Relaxed point defects in Ta48SGe15 (P1)

Each is one defect in a periodic cell, named by the atoms that it adds and removes. Nearby atoms may have rearranged, and its site needn't be the most stable one. Unless it was free, the lattice is the bulk crystal's, which may come from another functional.

Ge in place of one Ta atom (Ge16STa47), relaxed in r2SCAN:
64
Lattice="0 0 10.4967 0 -10.2546 -5.2483 10.2546 0 5.2483" pbc="T T T"
Ta 2.817 -9.204 -2.767
Ge 0.543 -7.98 -2.413
Ta 5.505 -9.629 -1.237
Ge 2.875 -9.788 -0.179
Ge 2.278 -5.584 -0.17
Ta 1.067 -7.87 0.131
Ta 4.099 -7.507 0.163
Ta 3.451 -3.569 1.14
Ta 1.715 -1.534 1.131
Ta 0.39 -4.496 1.246
Ta 9.637 -9.877 1.375
Ta 5.769 -5.503 1.398
Ta 6.644 -8.555 1.493
Ta 8.661 -6.79 1.552
Ge 5.601 -2.858 2.449
Ta 2.816 -9.244 2.45
Ta 2.379 -6.138 2.469
Ge 0.577 -8.004 2.735
Ge 4.642 -7.368 2.831
Ta 7.865 -4.08 2.791
Ta 3.572 -1.693 3.749
Ta 1.563 -3.471 3.798
Ta 0.651 -0.369 3.837
Ta 4.478 -4.723 3.87
Ta 5.522 -9.613 4.01
Ta 9.895 -5.755 3.99
Ta 8.593 -8.691 4.096
Ta 6.825 -6.672 4.118
Ge 2.816 -9.722 5.091
Ge 2.235 -5.692 5.115
Ta 6.188 -2.757 5.084
Ta 9.243 -2.387 5.102
S 0.054 -7.924 5.337
Ge 8.016 -4.666 5.433
Ge 7.41 -0.468 5.418
Ta 4.103 -7.499 5.461
Ta 3.45 -3.571 6.373
Ta 1.699 -1.538 6.4
Ta 0.42 -4.427 6.503
Ta 4.764 -0.657 6.472
Ta 9.638 -9.87 6.624
Ta 5.79 -5.517 6.645
Ta 6.663 -8.551 6.703
Ta 8.754 -6.837 6.742
Ta 2.418 -6.139 7.746
Ge 5.629 -2.871 7.694
Ge 9.811 -2.269 7.7
Ta 7.912 -4.095 8.039
Ta 7.53 -1.032 8.027
Ge 4.678 -7.375 8.075
Ta 1.574 -3.403 9.017
Ta 3.623 -1.67 9.03
Ta 4.508 -4.735 9.115
Ta 0.682 -0.42 9.079
Ta 8.498 -8.762 9.228
Ta 9.915 -5.842 9.304
Ta 6.82 -6.687 9.369
Ta 6.18 -2.748 10.342
Ta 9.237 -2.377 10.329
Ge 8.016 -4.656 10.674
Ge 7.412 -0.466 10.659
Ta 4.755 -0.651 11.707
Ge 9.774 -2.26 12.947
Ta 7.5 -1.038 13.256

Ge in place of one S atom (Ge16Ta48), relaxed in r2SCAN:
64
Lattice="0 0 10.4967 0 -10.2546 -5.2483 10.2546 0 5.2483" pbc="T T T"
Ta 2.746 -9.222 -2.785
Ge 0.476 -7.988 -2.45
Ta 5.512 -9.62 -1.236
Ge 2.86 -9.781 -0.179
Ge 2.269 -5.603 -0.179
Ta 1.035 -7.874 0.155
Ta 4.094 -7.51 0.155
Ta 3.438 -3.579 1.135
Ta 1.691 -1.549 1.136
Ta 0.384 -4.492 1.231
Ta 9.62 -9.872 1.388
Ta 5.763 -5.512 1.388
Ta 6.676 -8.566 1.483
Ta 8.707 -6.818 1.484
Ge 5.603 -2.86 2.445
Ta 2.746 -9.221 2.464
Ta 2.382 -6.162 2.464
Ge 0.476 -7.987 2.798
Ge 4.653 -7.396 2.798
Ta 7.874 -4.094 2.779
Ta 1.55 -3.438 3.76
Ta 3.58 -1.69 3.759
Ta 4.493 -4.745 3.855
Ta 0.636 -0.384 3.855
Ta 5.512 -9.62 4.013
Ta 9.872 -5.764 4.012
Ta 8.566 -8.707 4.108
Ta 6.818 -6.677 4.108
Ge 2.86 -9.781 5.069
Ge 2.269 -5.603 5.07
Ta 6.162 -2.747 5.088
Ta 9.221 -2.383 5.088
Ta 1.035 -7.874 5.403
Ta 4.094 -7.51 5.403
Ge 7.987 -4.654 5.422
Ge 7.396 -0.476 5.423
Ta 3.439 -3.58 6.384
Ta 1.691 -1.549 6.384
Ta 0.384 -4.493 6.479
Ta 4.745 -0.637 6.479
Ta 9.62 -9.872 6.637
Ta 5.764 -5.511 6.637
Ta 6.677 -8.566 6.732
Ta 8.708 -6.818 6.732
Ta 2.383 -6.162 7.712
Ge 5.603 -2.86 7.693
Ge 9.781 -2.269 7.693
Ge 4.653 -7.396 8.046
Ta 7.874 -4.094 8.028
Ta 7.51 -1.035 8.028
Ta 1.55 -3.439 9.008
Ta 3.58 -1.691 9.008
Ta 4.493 -4.745 9.103
Ta 0.636 -0.384 9.103
Ta 9.872 -5.764 9.261
Ta 8.565 -8.707 9.356
Ta 6.818 -6.677 9.356
Ta 6.162 -2.746 10.336
Ta 9.221 -2.383 10.336
Ge 7.987 -4.653 10.671
Ge 7.396 -0.476 10.671
Ta 4.745 -0.636 11.727
Ge 9.781 -2.269 12.942
Ta 7.51 -1.035 13.276

One Ta vacancy (Ge15STa47), relaxed in r2SCAN:
63
Lattice="0 0 10.4967 0 -10.2546 -5.2483 10.2546 0 5.2483" pbc="T T T"
Ta 2.683 -9.187 -2.747
S 0.44 -7.987 -2.453
Ta 5.522 -9.615 -1.23
Ge 2.871 -9.788 -0.177
Ge 2.264 -5.6 -0.18
Ta 1.03 -7.903 0.117
Ta 4.093 -7.501 0.151
Ta 3.446 -3.579 1.133
Ta 1.706 -1.535 1.131
Ta 0.384 -4.497 1.225
Ta 9.704 -9.793 1.387
Ta 5.77 -5.508 1.395
Ta 6.688 -8.52 1.486
Ta 8.781 -6.827 1.469
Ge 5.606 -2.848 2.45
Ta 2.794 -9.252 2.452
Ta 2.353 -6.158 2.459
Ge 4.635 -7.38 2.814
Ta 7.877 -4.1 2.776
Ge 0.57 -8.022 2.924
Ta 3.563 -1.679 3.741
Ta 1.562 -3.477 3.785
Ta 4.459 -4.727 3.865
Ta 0.63 -0.388 3.868
Ta 5.518 -9.609 4.019
Ta 9.891 -5.786 3.978
Ta 8.605 -8.707 4.097
Ta 6.825 -6.696 4.102
Ge 2.76 -9.691 5.114
Ge 2.17 -5.746 5.099
Ta 6.17 -2.732 5.095
Ta 9.226 -2.402 5.093
Ta 4.094 -7.502 5.446
Ge 8 -4.676 5.416
Ge 7.435 -0.449 5.439
Ta 3.427 -3.607 6.356
Ta 1.69 -1.54 6.396
Ta 0.379 -4.431 6.467
Ta 4.762 -0.635 6.477
Ta 9.634 -9.849 6.641
Ta 5.776 -5.529 6.631
Ta 6.695 -8.544 6.737
Ta 8.771 -6.827 6.748
Ta 2.312 -6.212 7.733
Ge 5.59 -2.859 7.693
Ge 9.798 -2.259 7.679
Ta 7.875 -4.079 8.019
Ta 7.522 -1.026 8.031
Ge 4.643 -7.392 8.055
Ta 1.552 -3.421 9.005
Ta 3.59 -1.657 9.048
Ta 4.478 -4.751 9.094
Ta 0.631 -0.408 9.112
Ta 9.89 -5.775 9.24
Ta 8.604 -8.688 9.383
Ta 6.826 -6.684 9.355
Ta 6.158 -2.734 10.334
Ta 9.223 -2.372 10.313
Ge 8 -4.656 10.663
Ge 7.406 -0.461 10.675
Ta 4.732 -0.61 11.726
Ge 9.763 -2.253 12.939
Ta 7.511 -1.01 13.29

One Ge vacancy (Ge14STa48), relaxed in r2SCAN:
63
Lattice="0 0 10.4967 0 -10.2546 -5.2483 10.2546 0 5.2483" pbc="T T T"
Ta 2.624 -9.164 -2.751
S 0.403 -7.968 -2.438
Ta 5.51 -9.611 -1.239
Ge 2.842 -9.767 -0.182
Ta 1.104 -7.72 0.046
Ta 4.016 -7.455 0.146
Ta 3.415 -3.616 1.12
Ta 0.437 -4.51 1.165
Ta 1.696 -1.537 1.163
Ta 9.654 -9.846 1.428
Ta 5.75 -5.503 1.38
Ta 6.671 -8.55 1.472
Ta 8.737 -6.82 1.483
Ta 2.412 -6.118 2.325
Ge 5.593 -2.849 2.443
Ta 2.762 -9.232 2.454
Ge 0.516 -7.957 2.777
Ge 4.646 -7.389 2.795
Ta 7.875 -4.079 2.775
Ta 1.569 -3.451 3.763
Ta 3.571 -1.677 3.764
Ta 4.5 -4.752 3.858
Ta 0.617 -0.401 3.896
Ta 5.52 -9.614 4.018
Ta 9.827 -5.769 3.974
Ta 8.609 -8.687 4.101
Ta 6.81 -6.689 4.11
Ge 2.862 -9.764 5.086
Ge 2.28 -5.637 5.062
Ta 6.16 -2.726 5.097
Ta 9.236 -2.392 5.109
Ta 4.116 -7.497 5.416
Ge 7.969 -4.651 5.418
Ge 7.422 -0.461 5.422
Ta 1.015 -7.864 5.454
Ta 3.45 -3.611 6.391
Ta 1.725 -1.565 6.396
Ta 0.392 -4.497 6.46
Ta 4.735 -0.637 6.481
Ta 9.677 -9.854 6.615
Ta 6.695 -8.548 6.744
Ta 8.732 -6.802 6.717
Ta 5.763 -5.516 6.659
Ge 5.595 -2.869 7.717
Ge 9.797 -2.303 7.71
Ta 2.259 -6.171 7.824
Ta 7.877 -4.1 8.026
Ta 7.53 -1.031 8.032
Ge 4.614 -7.396 8.053
Ta 3.566 -1.714 9.048
Ta 4.445 -4.763 9.149
Ta 1.621 -3.614 9.101
Ta 0.645 -0.374 9.117
Ta 9.883 -5.75 9.244
Ta 8.591 -8.701 9.348
Ta 6.817 -6.69 9.346
Ta 6.178 -2.722 10.344
Ta 9.242 -2.399 10.377
Ge 7.98 -4.665 10.667
Ge 7.428 -0.455 10.673
Ta 4.75 -0.601 11.751
Ge 9.845 -2.302 12.99
Ta 7.551 -1.034 13.271

One S vacancy (Ge15Ta48), relaxed in r2SCAN:
63
Lattice="0 0 10.4967 0 -10.2546 -5.2483 10.2546 0 5.2483" pbc="T T T"
Ta 2.476 -9.117 -2.713
Ta 5.508 -9.64 -1.25
Ge 2.85 -9.78 -0.181
Ge 2.254 -5.62 -0.21
Ta 1 -7.901 0.122
Ta 4.084 -7.502 0.148
Ta 3.433 -3.573 1.128
Ta 0.387 -4.497 1.205
Ta 1.685 -1.534 1.171
Ta 9.632 -9.834 1.448
Ta 5.754 -5.506 1.387
Ta 6.659 -8.576 1.475
Ta 8.745 -6.859 1.503
Ta 2.375 -6.155 2.44
Ge 5.596 -2.838 2.443
Ta 2.764 -9.237 2.46
Ge 0.512 -7.995 2.836
Ge 4.651 -7.39 2.802
Ta 7.863 -4.088 2.78
Ta 3.559 -1.667 3.737
Ta 4.489 -4.739 3.849
Ta 1.549 -3.447 3.757
Ta 0.606 -0.443 3.896
Ta 5.509 -9.612 4.023
Ta 8.75 -8.637 4.01
Ta 9.888 -5.806 3.955
Ta 6.847 -6.695 4.095
Ge 2.83 -9.752 5.107
Ge 2.26 -5.61 5.056
Ta 6.165 -2.755 5.09
Ta 9.223 -2.384 5.084
Ta 4.1 -7.5 5.418
Ge 8.009 -4.67 5.412
Ge 7.415 -0.474 5.416
Ta 0.989 -7.833 5.552
Ta 3.431 -3.597 6.391
Ta 1.695 -1.555 6.4
Ta 0.379 -4.511 6.487
Ta 4.744 -0.645 6.472
Ta 5.773 -5.535 6.64
Ta 9.649 -9.87 6.652
Ta 6.703 -8.542 6.733
Ta 8.745 -6.814 6.739
Ta 2.383 -6.197 7.692
Ge 5.594 -2.86 7.702
Ge 9.768 -2.295 7.689
Ge 4.636 -7.445 8.044
Ta 7.859 -4.109 8.033
Ta 7.51 -1.035 8.025
Ta 1.558 -3.428 9.009
Ta 3.585 -1.669 9.035
Ta 4.493 -4.753 9.108
Ta 0.629 -0.386 9.126
Ta 6.813 -6.69 9.348
Ta 9.883 -5.76 9.263
Ta 8.573 -8.708 9.362
Ta 6.176 -2.717 10.346
Ta 9.203 -2.402 10.337
Ge 7.445 -0.416 10.631
Ge 7.986 -4.679 10.682
Ta 4.735 -0.58 11.761
Ge 9.784 -2.277 12.942
Ta 7.522 -1.021 13.244
